Relaxed point defects in AlGeTe (P63mc)

Each is one defect in a periodic cell, named by the atoms that it adds and removes. Nearby atoms may have rearranged, and its site needn't be the most stable one. Unless it was free, the lattice is the bulk crystal's, which may come from another functional.

Te in place of one Al atom (Al27Ge28Te29, charge +1), relaxed in r2SCAN+rVV10:
84
Lattice="-8.1159 -7.0285 0 2.029 -10.5428 0 -2.029 -3.5143 23.6523" pbc="T T T"
Te -6.077 -15.228 1.769
Te -4.048 -11.719 1.781
Te 0.009 -11.729 1.759
Te -6.071 -8.216 1.757
Te -2.016 -8.208 1.755
Te -4.047 -4.694 1.776
Te 0.018 -4.698 1.782
Al -6.072 -17.58 3.013
Al -4.055 -14.057 3.039
Al -6.08 -10.543 3.041
Al -2.023 -10.541 3.028
Al -4.053 -7.046 3.023
Al -0.004 -7.045 3.039
Al -2.026 -3.521 3.031
Ge -6.087 -17.583 5.477
Ge -4.051 -14.073 5.494
Ge -6.082 -10.552 5.493
Ge -2.015 -10.553 5.484
Ge -4.045 -7.038 5.485
Ge 0.01 -7.043 5.495
Ge -2.016 -3.525 5.49
Ge -6.099 -12.886 6.312
Ge -2.039 -12.886 6.305
Ge -8.127 -9.367 6.311
Ge -4.067 -9.373 6.305
Ge -0.01 -9.375 6.319
Ge -6.101 -5.867 6.3
Ge -2.037 -5.858 6.308
Al -4.073 -16.416 8.76
Al -6.091 -12.894 8.77
Al -2.036 -12.893 8.761
Al -8.125 -9.375 8.769
Al -4.061 -9.378 8.764
Al -0.003 -9.38 8.777
Al -2.036 -5.867 8.766
Te -6.096 -15.234 10.04
Te -8.131 -11.719 10.029
Te -4.067 -11.719 10.03
Te -0.017 -11.723 10.039
Te -6.099 -8.209 10.033
Te -2.042 -8.206 10.035
Te -4.078 -4.694 10.017
Te -4.062 -16.394 13.586
Te -6.093 -12.867 13.63
Te -2.031 -12.875 13.612
Te -8.146 -9.411 13.574
Te -4.079 -9.365 13.619
Te -0.031 -9.349 13.591
Te -2.06 -5.84 13.619
Al -6.101 -17.594 14.759
Al -8.13 -14.038 14.847
Al -4.052 -14.058 14.851
Al -6.102 -10.518 14.887
Al -2.039 -10.535 14.872
Al -4.072 -7.029 14.874
Al -2.047 -3.509 14.904
Ge -6.096 -17.653 17.23
Ge -8.207 -13.968 17.314
Ge -3.993 -13.996 17.322
Ge -6.104 -10.526 17.346
Ge -2.045 -10.529 17.326
Ge -4.07 -7.016 17.332
Ge -2.047 -3.504 17.372
Ge -6.095 -15.195 17.745
Ge -2.015 -15.256 18.202
Ge -8.103 -11.672 18.232
Ge -4.052 -11.684 18.202
Ge -0.017 -11.706 18.195
Ge -6.055 -8.195 18.208
Ge -2.026 -8.209 18.168
Te -6.037 -16.344 20.203
Al -2.035 -8.17 20.62
Al -8.134 -18.782 20.681
Al -1.999 -15.246 20.667
Al -8.006 -11.753 20.693
Al -4.129 -11.794 20.659
Al -6.067 -8.222 20.709
Te -6.069 -12.987 21.853
Te -2.049 -12.921 21.892
Te -8.114 -9.388 21.931
Te -3.989 -9.429 21.865
Te -1.985 -5.858 21.899
Te -8.225 -16.435 22.018
Te -3.883 -16.465 22.12

Te in place of one Al atom (Al27Ge28Te29, charge -1), loosely relaxed in r2SCAN+rVV10:
84
Lattice="-8.1159 -7.0285 0 2.029 -10.5428 0 -2.029 -3.5143 23.6523" pbc="T T T"
Te -6.068 -15.234 1.779
Te -4.037 -11.726 1.764
Te 0.043 -11.699 1.798
Te -6.075 -8.203 1.767
Te -1.992 -8.197 1.758
Te -4.043 -4.708 1.783
Te 0.007 -4.691 1.776
Al -4.045 -14.06 3.03
Al -6.075 -10.548 3.017
Al -2.017 -10.535 3.018
Al -4.042 -7.051 3.023
Al 0.012 -7.034 3.04
Al -2.026 -3.512 3.024
Al -6.056 -17.568 3.057
Ge -6.07 -17.584 5.506
Ge -4.043 -14.072 5.485
Ge -6.071 -10.561 5.474
Ge -2.019 -10.556 5.476
Ge -4.043 -7.052 5.479
Ge 0.015 -7.043 5.492
Ge -2.013 -3.527 5.481
Ge -6.09 -12.89 6.315
Ge -2.034 -12.888 6.309
Ge -8.117 -9.381 6.315
Ge -4.066 -9.38 6.315
Ge -0.011 -9.377 6.319
Ge -6.084 -5.861 6.319
Ge -2.038 -5.861 6.307
Al -4.055 -16.415 8.77
Al -6.084 -12.902 8.765
Al -2.032 -12.902 8.762
Al -8.122 -9.393 8.767
Al -4.063 -9.394 8.768
Al -0.007 -9.388 8.77
Al -2.038 -5.875 8.759
Te -6.097 -15.243 10.031
Te -8.127 -11.738 10.024
Te -4.063 -11.733 10.039
Te -0.012 -11.73 10.034
Te -6.1 -8.218 10.031
Te -2.045 -8.213 10.031
Te -4.064 -4.696 10.035
Te -4.075 -16.423 13.534
Te -8.166 -9.496 13.518
Te -6.092 -12.914 13.62
Te -4.094 -9.411 13.605
Te -0.063 -9.391 13.583
Te -2.072 -5.881 13.588
Te -2.045 -12.937 13.66
Al -6.108 -17.67 14.696
Al -8.141 -14.072 14.848
Al -4.083 -14.127 14.898
Al -6.122 -10.558 14.886
Al -2.062 -10.579 14.898
Al -4.093 -7.058 14.855
Al -2.036 -3.572 14.933
Ge -6.112 -17.698 17.113
Ge -8.195 -14.016 17.295
Ge -2.071 -10.579 17.347
Ge -6.112 -10.528 17.343
Ge -4.1 -7.042 17.308
Ge -4.077 -14.087 17.354
Ge -2.044 -3.556 17.403
Ge -6.162 -15.353 17.828
Ge 0.016 -11.725 18.128
Ge -2.045 -8.222 18.133
Ge -2.044 -15.289 18.212
Ge -4.098 -11.752 18.201
Ge -8.074 -11.725 18.241
Ge -6.119 -8.179 18.174
Te -6.056 -16 20.403
Al -8.04 -18.601 20.593
Al -2.094 -8.109 20.584
Al -1.976 -15.247 20.686
Al -4.122 -11.76 20.674
Al -7.9 -11.695 20.718
Al -6.191 -7.978 20.67
Te -4.096 -9.339 21.72
Te -1.974 -12.86 21.756
Te -1.883 -5.795 21.839
Te -8.135 -9.289 21.894
Te -8.408 -16.395 22.031
Te -6.011 -12.74 22.115
Te -3.575 -16.513 22.295

Te in place of one Al atom (Al27Ge28Te29, charge -3), loosely relaxed in r2SCAN+rVV10:
84
Lattice="-8.1159 -7.0285 0 2.029 -10.5428 0 -2.029 -3.5143 23.6523" pbc="T T T"
Te -5.858 -14.945 1.204
Te -0.146 -12.053 1.2
Te -6.002 -8.277 1.677
Te -1.862 -8.277 1.839
Te -3.97 -4.847 1.845
Te -3.822 -11.655 2.034
Te 0.135 -4.865 1.983
Al -4.051 -14.125 2.867
Al -1.931 -3.488 2.872
Al -5.992 -10.5 2.989
Al 0.368 -7.487 3.041
Al -4.05 -7.23 2.969
Al -1.434 -10.613 3.056
Te 1.336 -10.191 3.608
Ge -4.105 -14.111 5.386
Ge -4.056 -7.09 5.448
Ge -2.037 -3.471 5.384
Ge -6.078 -10.523 5.476
Ge -1.976 -10.547 5.506
Ge 0.029 -7.079 5.488
Ge -6.184 -17.53 6.081
Ge -2.046 -5.833 6.214
Ge -6.104 -12.88 6.305
Ge -2.084 -12.916 6.255
Ge -4.052 -9.395 6.341
Ge -8.15 -9.435 6.392
Ge -6.044 -5.84 6.372
Ge -0.161 -9.276 6.628
Al -2.079 -12.917 8.716
Al -2.059 -5.86 8.698
Al -4.042 -16.387 8.814
Al -6.097 -12.899 8.755
Al -8.167 -9.42 8.821
Al -4.074 -9.374 8.792
Al -0.105 -9.307 9.021
Te -6.076 -15.205 10.12
Te -8.151 -11.781 10.07
Te -0.079 -11.75 10.076
Te -4.08 -11.726 10.057
Te -6.141 -8.212 10.062
Te -4.046 -4.669 10.088
Te -2.171 -8.113 10.19
Te -4.091 -16.378 13.581
Te -6.101 -12.861 13.583
Te -2.047 -12.864 13.598
Te -8.145 -9.355 13.598
Te -4.084 -9.353 13.615
Te -0.026 -9.352 13.584
Te -2.059 -5.808 13.59
Al -8.139 -14.027 14.833
Al -6.107 -17.553 14.857
Al -4.07 -14.038 14.859
Al -6.11 -10.531 14.865
Al -2.039 -10.526 14.869
Al -4.077 -6.994 14.852
Al -2.047 -3.486 14.891
Ge -6.11 -17.545 17.306
Ge -8.139 -14.023 17.276
Ge -4.07 -14.028 17.308
Ge -6.108 -10.519 17.311
Ge -2.041 -10.518 17.317
Ge -4.081 -6.988 17.298
Ge -2.049 -3.48 17.348
Ge -6.095 -15.203 18.113
Ge -4.056 -11.696 18.147
Ge -6.085 -8.182 18.128
Ge -2.031 -8.172 18.118
Ge -2.033 -15.214 18.174
Ge -8.111 -11.707 18.151
Ge 0.005 -11.686 18.181
Al -8.096 -18.686 20.65
Al -6.109 -15.201 20.559
Al -2.046 -15.228 20.64
Al -8.094 -11.71 20.609
Al -4.06 -11.691 20.606
Al -6.093 -8.172 20.579
Al -2 -8.155 20.57
Te -4.106 -16.394 21.848
Te -8.081 -9.366 21.849
Te -4.036 -9.33 21.826
Te -8.112 -16.324 21.878
Te -6.063 -12.877 21.871
Te -2.02 -12.862 21.856
Te -2.007 -5.84 21.865

Te in place of one Al atom (Al27Ge28Te29, charge -2, atomic moments summing to 0.5 μB), loosely relaxed in r2SCAN+rVV10:
84
Lattice="-8.1159 -7.0285 0 2.029 -10.5428 0 -2.029 -3.5143 23.6523" pbc="T T T"
Te -0.185 -12.008 1.306
Te -5.916 -14.994 1.367
Te -5.986 -8.27 1.638
Te -1.91 -8.243 1.809
Te -3.999 -4.813 1.832
Te 0.083 -4.785 1.927
Te -3.905 -11.653 1.969
Al -4.039 -14.092 2.929
Al -1.982 -3.496 2.93
Al -1.618 -10.578 3.036
Al -6.027 -10.469 2.989
Al 0.236 -7.298 3.016
Al -4.078 -7.195 2.967
Te 1.36 -10.263 3.504
Ge -4.069 -14.096 5.424
Ge -4.046 -7.091 5.444
Ge -2.022 -3.499 5.424
Ge -1.966 -10.556 5.51
Ge -6.064 -10.538 5.47
Ge 0.046 -7.095 5.492
Ge -6.148 -17.554 6.005
Ge -2.03 -5.863 6.23
Ge -6.091 -12.887 6.305
Ge -2.052 -12.911 6.287
Ge -4.043 -9.398 6.334
Ge -8.128 -9.448 6.389
Ge -6.031 -5.843 6.362
Ge -0.117 -9.307 6.59
Al -2.054 -12.917 8.744
Al -2.044 -5.879 8.711
Al -4.04 -16.402 8.805
Al -6.089 -12.9 8.757
Al -8.151 -9.423 8.821
Al -4.058 -9.382 8.786
Al -0.086 -9.329 8.993
Te -6.071 -15.216 10.097
Te -8.143 -11.784 10.065
Te -0.051 -11.754 10.086
Te -4.07 -11.731 10.05
Te -6.121 -8.221 10.051
Te -4.039 -4.687 10.071
Te -2.144 -8.137 10.175
Te -4.08 -16.375 13.59
Te -6.1 -12.861 13.59
Te -2.044 -12.862 13.597
Te -8.136 -9.353 13.596
Te -4.081 -9.352 13.609
Te -0.019 -9.345 13.596
Te -2.052 -5.817 13.6
Al -8.13 -14.025 14.849
Al -6.099 -17.552 14.859
Al -4.066 -14.035 14.86
Al -6.103 -10.527 14.866
Al -2.038 -10.524 14.866
Al -4.072 -7 14.858
Al -2.041 -3.485 14.879
Ge -6.105 -17.545 17.309
Ge -8.136 -14.024 17.295
Ge -4.066 -14.026 17.31
Ge -6.103 -10.52 17.315
Ge -2.04 -10.517 17.316
Ge -4.077 -6.996 17.308
Ge -2.043 -3.483 17.333
Ge -6.086 -15.204 18.117
Ge -4.052 -11.696 18.149
Ge -6.083 -8.186 18.134
Ge -2.027 -8.178 18.133
Ge -2.025 -15.213 18.16
Ge -8.109 -11.703 18.154
Ge 0.007 -11.692 18.165
Al -8.098 -18.705 20.625
Al -6.091 -15.193 20.565
Al -2.031 -15.223 20.621
Al -8.097 -11.708 20.613
Al -4.057 -11.695 20.606
Al -6.084 -8.186 20.586
Al -2.018 -8.171 20.587
Te -4.086 -16.393 21.832
Te -8.099 -16.345 21.855
Te -6.062 -12.878 21.873
Te -2.014 -12.866 21.854
Te -8.088 -9.364 21.856
Te -4.04 -9.344 21.852
Te -2.008 -5.847 21.864

Te in place of one Ge atom (Al28Ge27Te29, charge -2), relaxed in r2SCAN+rVV10:
84
Lattice="-8.1159 -7.0285 0 2.029 -10.5428 0 -2.029 -3.5143 23.6523" pbc="T T T"
Te -5.804 -8.356 1.445
Te -5.967 -15.101 1.556
Te 0.118 -11.733 1.736
Te -1.885 -8.213 1.761
Te -3.955 -4.686 1.784
Te 0.113 -4.736 1.829
Te -3.884 -11.694 1.856
Al -7.773 -7.012 2.51
Al -3.991 -14.078 3.021
Al -4.004 -7.08 2.959
Al -5.991 -10.521 3.055
Al -1.853 -10.502 3.131
Al 0.132 -7.116 3.088
Al -1.91 -3.51 3.065
Te -5.963 -17.651 5.052
Ge -4.034 -7.151 5.422
Ge -4.076 -14.072 5.478
Ge -6.085 -10.61 5.524
Ge 0.009 -7.178 5.549
Ge -2.061 -3.601 5.522
Ge -1.976 -10.536 5.598
Ge -6.143 -12.947 6.333
Ge -2.057 -12.9 6.321
Ge -2.041 -5.966 6.29
Ge -5.985 -5.862 6.291
Ge -8.16 -9.562 6.449
Ge -4.083 -9.429 6.36
Ge -0.047 -9.407 6.659
Al -4.396 -16.526 8.738
Al -6.25 -12.941 8.802
Al -2.173 -12.919 8.772
Al -4.191 -9.377 8.832
Al -2.197 -5.964 8.771
Al -8.338 -9.424 8.882
Al -0.343 -9.299 9.049
Te -4.312 -4.768 9.906
Te -4.215 -11.754 10.046
Te -8.312 -11.829 10.104
Te -6.293 -8.267 10.092
Te -6.263 -15.244 10.155
Te -0.217 -11.763 10.156
Te -2.379 -8.133 10.329
Te -4.064 -16.379 13.594
Te -6.095 -12.861 13.611
Te -2.037 -12.871 13.595
Te -8.126 -9.359 13.609
Te -4.078 -9.362 13.633
Te -0.009 -9.352 13.605
Te -2.04 -5.822 13.601
Al -6.077 -17.552 14.858
Al -8.12 -14.03 14.856
Al -4.049 -14.034 14.863
Al -6.094 -10.524 14.888
Al -2.027 -10.531 14.862
Al -4.059 -6.999 14.863
Al -2.037 -3.491 14.874
Ge -6.067 -17.528 17.307
Ge -8.101 -14.011 17.307
Ge -4.036 -14.006 17.31
Ge -6.076 -10.497 17.331
Ge -2.004 -10.496 17.311
Ge -4.042 -6.978 17.312
Ge -2.017 -3.464 17.325
Ge -6.047 -15.193 18.128
Ge -4.014 -11.672 18.142
Ge -1.993 -8.162 18.144
Ge -1.994 -15.192 18.158
Ge -8.085 -11.683 18.151
Ge 0.042 -11.674 18.154
Ge -6.048 -8.16 18.152
Al -8.066 -18.66 20.611
Al -6.025 -15.171 20.58
Al -1.984 -15.155 20.617
Al -8.067 -11.651 20.604
Al -3.987 -11.628 20.595
Al -6.024 -8.121 20.611
Al -1.983 -8.131 20.602
Te -6.003 -12.825 21.827
Te -8.051 -16.306 21.868
Te -4.003 -16.328 21.89
Te -1.965 -12.807 21.881
Te -8.053 -9.297 21.861
Te -3.994 -9.296 21.89
Te -1.974 -5.792 21.876

Te in place of one Ge atom (Al28Ge27Te29, charge +1, atomic moments summing to 0.5 μB), relaxed in r2SCAN+rVV10:
84
Lattice="-8.1159 -7.0285 0 2.029 -10.5428 0 -2.029 -3.5143 23.6523" pbc="T T T"
Te -4.027 -11.726 1.727
Te -6.021 -8.232 1.698
Te -1.995 -8.203 1.738
Te -4.031 -4.694 1.728
Te 0.018 -4.694 1.735
Te -6.053 -15.217 1.765
Te 0.013 -11.722 1.757
Al -6.027 -17.595 2.871
Al -4.009 -14.051 3.01
Al -6.069 -10.563 2.984
Al -2.035 -10.533 3.007
Al -4.027 -7.027 2.993
Al 0.007 -7.022 3.013
Al -2.015 -3.53 3.001
Ge -6.049 -10.587 5.443
Ge -4 -14.011 5.467
Ge -2.109 -10.552 5.46
Ge -3.955 -7.079 5.451
Ge 0.014 -6.96 5.467
Ge -2.087 -3.53 5.459
Te -6.056 -17.57 5.552
Ge -6.069 -12.904 6.329
Ge -4.109 -9.374 6.34
Ge -2.015 -5.839 6.338
Ge -2.028 -12.842 6.354
Ge -8.127 -9.701 6.411
Ge -0.309 -9.206 6.409
Ge -5.785 -5.739 6.384
Al -4.034 -16.395 8.828
Al -6.094 -12.866 8.788
Al -2.045 -12.882 8.81
Al -4.054 -9.375 8.802
Al -0.075 -9.339 8.842
Al -2.039 -5.861 8.807
Al -8.135 -9.396 8.854
Te -6.104 -15.228 10.015
Te -6.106 -8.2 10.047
Te -8.132 -11.743 10.097
Te -4.076 -11.71 10.068
Te -0.023 -11.696 10.058
Te -2.092 -8.171 10.128
Te -4.055 -4.667 10.087
Te -4.075 -16.396 13.61
Te -6.1 -12.886 13.612
Te -2.042 -12.881 13.614
Te -8.13 -9.367 13.611
Te -4.076 -9.37 13.62
Te -0.009 -9.366 13.611
Te -2.041 -5.853 13.618
Al -6.092 -17.571 14.876
Al -8.121 -14.056 14.879
Al -4.064 -14.056 14.876
Al -6.098 -10.545 14.876
Al -2.033 -10.54 14.875
Al -4.068 -7.025 14.875
Al -2.034 -3.512 14.877
Ge -6.098 -17.561 17.329
Ge -8.127 -14.048 17.331
Ge -4.067 -14.046 17.33
Ge -6.098 -10.533 17.329
Ge -2.039 -10.534 17.327
Ge -4.07 -7.018 17.328
Ge -2.038 -3.504 17.33
Ge -6.077 -15.229 18.147
Ge -2.018 -15.229 18.15
Ge -8.107 -11.716 18.148
Ge -4.05 -11.713 18.149
Ge 0.009 -11.715 18.148
Ge -6.08 -8.201 18.147
Ge -2.022 -8.201 18.147
Al -8.109 -18.735 20.6
Al -6.081 -15.223 20.599
Al -2.024 -15.221 20.602
Al -8.113 -11.705 20.599
Al -4.053 -11.705 20.601
Al -6.084 -8.193 20.6
Al -2.025 -8.194 20.6
Te -8.103 -16.395 21.865
Te -4.046 -16.396 21.866
Te -6.077 -12.881 21.86
Te -2.015 -12.878 21.864
Te -8.106 -9.365 21.867
Te -4.049 -9.364 21.865
Te -2.016 -5.853 21.864

Te in place of one Ge atom (Al64Ge63Te65, charge +2), relaxed in r2SCAN+rVV10:
192
Lattice="16.2317 0 0 8.1159 14.0571 0 0 0 23.6523" pbc="T T T"
Te 4.066 2.347 1.746
Te 8.121 2.34 1.748
Te 12.174 2.349 1.741
Te 6.089 5.859 1.748
Te 10.153 5.859 1.747
Te 14.217 5.871 1.739
Te 18.26 5.865 1.741
Te 8.122 9.364 1.741
Te 12.193 9.373 1.739
Te 16.24 9.376 1.749
Te 20.288 9.374 1.743
Te 14.212 12.878 1.741
Te 18.264 12.881 1.744
Te 16.238 2.38 1.77
Te 10.182 12.868 1.77
Te 22.294 12.868 1.769
Al 0.005 0.001 2.844
Al 4.102 0.018 3.006
Al 8.122 0.001 3.01
Al 12.145 0.022 3.005
Al 2.067 3.541 3.007
Al 6.103 3.52 3.012
Al 10.14 3.521 3.01
Al 14.175 3.543 3
Al 4.063 7.03 3.007
Al 8.122 7.016 3.01
Al 12.181 7.03 3.006
Al 16.24 7.04 3.017
Al 6.092 10.502 3.005
Al 10.156 10.499 2.999
Al 14.217 10.542 3.018
Al 18.264 10.543 3.018
Ge 6.097 3.514 5.468
Ge 10.14 3.516 5.466
Ge 14.201 3.604 5.452
Ge 18.271 3.594 5.459
Ge 8.119 7.016 5.466
Ge 12.19 7.032 5.463
Ge 16.24 7.048 5.473
Ge 20.286 7.03 5.463
Ge 10.221 10.486 5.452
Ge 14.225 10.535 5.473
Ge 18.261 10.538 5.473
Ge 22.265 10.488 5.458
Te 8.111 14.047 5.527
Ge 12.25 14.021 5.459
Ge 16.234 14.043 5.465
Ge 20.22 14.035 5.459
Ge 6.118 1.18 6.321
Ge 10.111 1.184 6.321
Ge 4.089 4.7 6.321
Ge 8.116 4.68 6.313
Ge 12.143 4.702 6.322
Ge 16.236 4.715 6.332
Ge 6.086 8.156 6.321
Ge 10.149 8.155 6.322
Ge 14.206 8.198 6.316
Ge 18.268 8.2 6.316
Ge 12.201 11.695 6.33
Ge 16.24 11.711 6.317
Ge 20.28 11.705 6.328
Ge 2.268 1.306 6.378
Ge 13.964 1.325 6.376
Ge 8.13 11.421 6.376
Al 2.036 1.174 8.84
Al 6.093 1.16 8.776
Al 10.127 1.163 8.776
Al 14.184 1.179 8.837
Al 4.057 4.689 8.776
Al 8.112 4.679 8.769
Al 12.166 4.69 8.778
Al 16.229 4.701 8.785
Al 6.074 8.183 8.776
Al 10.149 8.183 8.778
Al 14.203 8.196 8.771
Al 18.255 8.196 8.771
Al 8.115 11.688 8.836
Al 12.186 11.696 8.783
Al 16.228 11.703 8.772
Al 20.27 11.7 8.78
Te 4.073 2.346 10.045
Te 8.109 2.341 10.042
Te 12.147 2.348 10.047
Te 16.225 2.344 10.039
Te 6.087 5.846 10.042
Te 10.137 5.848 10.043
Te 14.195 5.852 10.039
Te 18.262 5.853 10.04
Te 8.111 9.34 10.046
Te 12.168 9.36 10.039
Te 16.229 9.364 10.036
Te 20.287 9.363 10.037
Te 10.144 12.876 10.036
Te 14.2 12.88 10.038
Te 18.254 12.882 10.037
Te 22.314 12.879 10.03
Te 2.023 1.168 13.609
Te 6.081 1.17 13.609
Te 10.139 1.17 13.609
Te 14.196 1.168 13.608
Te 4.053 4.682 13.608
Te 8.11 4.683 13.609
Te 12.167 4.682 13.609
Te 16.226 4.682 13.61
Te 6.082 8.196 13.608
Te 10.138 8.196 13.608
Te 14.195 8.196 13.61
Te 18.257 8.196 13.609
Te 8.11 11.712 13.609
Te 12.167 11.712 13.61
Te 16.226 11.714 13.61
Te 20.285 11.712 13.61
Al 8.11 -0.001 14.872
Al 6.082 3.512 14.872
Al 10.138 3.512 14.872
Al 14.196 3.511 14.871
Al 18.256 3.511 14.871
Al 8.11 7.025 14.872
Al 12.166 7.024 14.872
Al 16.226 7.027 14.87
Al 20.285 7.025 14.872
Al 10.138 10.538 14.871
Al 14.198 10.539 14.87
Al 18.254 10.539 14.87
Al 22.313 10.539 14.871
Al 12.169 14.055 14.871
Al 20.283 14.055 14.871
Al 24.341 14.054 14.871
Ge 0 0.001 17.323
Ge 4.057 0.001 17.323
Ge 8.116 0.001 17.325
Ge 12.174 0.001 17.323
Ge 2.029 3.515 17.323
Ge 6.087 3.515 17.324
Ge 10.144 3.515 17.324
Ge 14.203 3.515 17.323
Ge 4.059 7.029 17.325
Ge 8.116 7.029 17.324
Ge 12.173 7.028 17.325
Ge 16.232 7.029 17.323
Ge 6.087 10.543 17.323
Ge 10.144 10.543 17.323
Ge 14.202 10.543 17.323
Ge 18.261 10.543 17.323
Ge 4.06 2.346 18.145
Ge 8.118 2.345 18.147
Ge 12.176 2.346 18.145
Ge 16.234 2.345 18.144
Ge 6.089 5.859 18.147
Ge 10.146 5.859 18.147
Ge 14.205 5.86 18.145
Ge 18.263 5.86 18.145
Ge 8.118 9.374 18.145
Ge 12.176 9.374 18.145
Ge 16.234 9.374 18.144
Ge 20.292 9.374 18.145
Ge 10.147 12.888 18.144
Ge 14.204 12.888 18.145
Ge 18.263 12.888 18.145
Ge 22.321 12.888 18.144
Al 4.065 2.349 20.598
Al 8.123 2.349 20.6
Al 12.181 2.349 20.598
Al 16.239 2.349 20.596
Al 6.094 5.864 20.6
Al 10.153 5.865 20.6
Al 14.21 5.865 20.598
Al 18.269 5.865 20.598
Al 8.123 9.378 20.598
Al 12.182 9.377 20.598
Al 16.239 9.378 20.597
Al 20.296 9.377 20.598
Al 10.151 12.892 20.597
Al 14.212 12.892 20.598
Al 18.267 12.892 20.598
Al 22.326 12.892 20.596
Te 2.036 1.178 21.863
Te 6.093 1.177 21.863
Te 10.154 1.178 21.863
Te 14.211 1.178 21.863
Te 4.064 4.692 21.863
Te 8.124 4.693 21.862
Te 12.183 4.692 21.863
Te 16.239 4.692 21.862
Te 6.094 8.208 21.863
Te 10.152 8.209 21.863
Te 14.212 8.208 21.864
Te 18.267 8.208 21.864
Te 8.123 11.722 21.863
Te 12.181 11.722 21.862
Te 16.239 11.72 21.864
Te 20.298 11.722 21.862
